Relaxed structures from a DFT study of PH2 adsorbed on Al/Co-terminated CoAl(110)

They can include metastable forms and reference structures, such as a clean host or a free molecule. Learned potentials proposed many of the starting structures, and made any amorphous part.

A slab (Al32Co32H2P), relaxed in rev-vdW-DF2 with the first 32 atoms held:
67
Lattice="9.8332 0 0 -3.2777 9.2708 0 0 0 22.5" pbc="T T F"
Al 0 0 6
Co 2.458 0 6
Al 4.917 0 6
Co 7.375 0 6
Co -0.819 2.318 6
Al 1.639 2.318 6
Co 4.097 2.318 6
Al 6.555 2.318 6
Al -1.639 4.635 6
Co 0.819 4.635 6
Al 3.278 4.635 6
Co 5.736 4.635 6
Co -2.458 6.953 6
Al 0 6.953 6
Co 2.458 6.953 6
Al 4.917 6.953 6
Co 0.819 1.159 8.007
Al 3.278 1.159 8.007
Co 5.736 1.159 8.007
Al 8.194 1.159 8.007
Al 0 3.477 8.007
Co 2.458 3.477 8.007
Al 4.917 3.477 8.007
Co 7.375 3.477 8.007
Co -0.819 5.794 8.007
Al 1.639 5.794 8.007
Co 4.097 5.794 8.007
Al 6.555 5.794 8.007
Al -1.639 8.112 8.007
Co 0.819 8.112 8.007
Al 3.278 8.112 8.007
Co 5.736 8.112 8.007
Al 0 0 10.025
Co 2.453 0.009 9.997
Al 4.916 0 10.003
Co -0.809 2.316 9.997
Al 1.637 2.315 10.042
Co 4.086 2.318 10.001
Al 6.541 2.328 10.015
Al -1.639 4.635 10.003
Co 0.824 4.625 10.001
Al 3.278 4.636 10.02
Co 5.732 4.646 10.001
Al 0.014 6.943 10.015
Co 2.47 6.953 10.001
Al 4.918 6.956 10.042
Co 7.365 6.955 9.997
Co 4.102 9.262 9.997
Co 5.693 1.141 11.931
Co 7.378 3.523 11.931
Co -0.823 5.748 11.931
Co 0.862 8.131 11.931
Co 0.77 1.089 12.047
Al 8.102 1.224 12.035
Co 2.465 3.487 11.957
Co 4.09 5.785 11.957
Al -1.547 8.047 12.035
Co 5.785 8.181 12.048
Al 4.93 3.467 12.136
Al 1.626 5.804 12.136
Al 3.243 1.151 12.157
Al 0.004 3.441 12.157
Al 6.552 5.829 12.157
Al 3.312 8.121 12.157
P 0 0 13.781
H 8.963 0.615 14.739
H -2.408 8.656 14.74

A slab (Al32Co32H2P), relaxed in rev-vdW-DF2 with the first 32 atoms held:
67
Lattice="9.8332 0 0 -3.2777 9.2708 0 0 0 22.5" pbc="T T F"
Al 0 0 6
Co 2.458 0 6
Al 4.917 0 6
Co 7.375 0 6
Co -0.819 2.318 6
Al 1.639 2.318 6
Co 4.097 2.318 6
Al 6.555 2.318 6
Al -1.639 4.635 6
Co 0.819 4.635 6
Al 3.278 4.635 6
Co 5.736 4.635 6
Co -2.458 6.953 6
Al 0 6.953 6
Co 2.458 6.953 6
Al 4.917 6.953 6
Co 0.819 1.159 8.007
Al 3.278 1.159 8.007
Co 5.736 1.159 8.007
Al 8.194 1.159 8.007
Al 0 3.477 8.007
Co 2.458 3.477 8.007
Al 4.917 3.477 8.007
Co 7.375 3.477 8.007
Co -0.819 5.794 8.007
Al 1.639 5.794 8.007
Co 4.097 5.794 8.007
Al 6.555 5.794 8.007
Al -1.639 8.112 8.007
Co 0.819 8.112 8.007
Al 3.278 8.112 8.007
Co 5.736 8.112 8.007
Co 2.446 0 9.999
Al 4.904 0.008 10.016
Co -0.817 2.311 9.997
Al 1.636 2.316 10.019
Co 4.09 2.327 9.996
Al 6.554 2.318 10.002
Al -1.628 4.628 10.011
Co 0.83 4.633 9.995
Al 3.281 4.64 10.039
Co 5.732 4.647 10.007
Co 2.468 6.944 10.01
Al -0.002 6.953 10.001
Al 4.918 6.955 10.028
Co 7.371 6.951 9.998
Co 4.103 9.27 10.002
Al 6.551 9.266 10.034
Co 5.722 1.205 11.932
Co 2.44 3.471 11.948
Co 7.359 3.456 11.922
Co -0.801 5.815 11.921
Co 0.768 8.105 11.932
Co 0.81 1.167 11.953
Co 5.652 8.085 12.022
Al 3.273 1.154 12.135
Al 8.181 1.158 12.146
Al -0.023 3.489 12.131
Al 4.911 3.506 12.113
Al 1.626 5.806 12.136
Al 6.623 5.759 12.105
Co 4.078 5.854 12.07
Al -1.69 8.102 12.143
Al 3.181 8.185 12.079
H 4.046 5.677 13.639
P 5.156 6.95 13.853
H 6.209 5.975 14.211
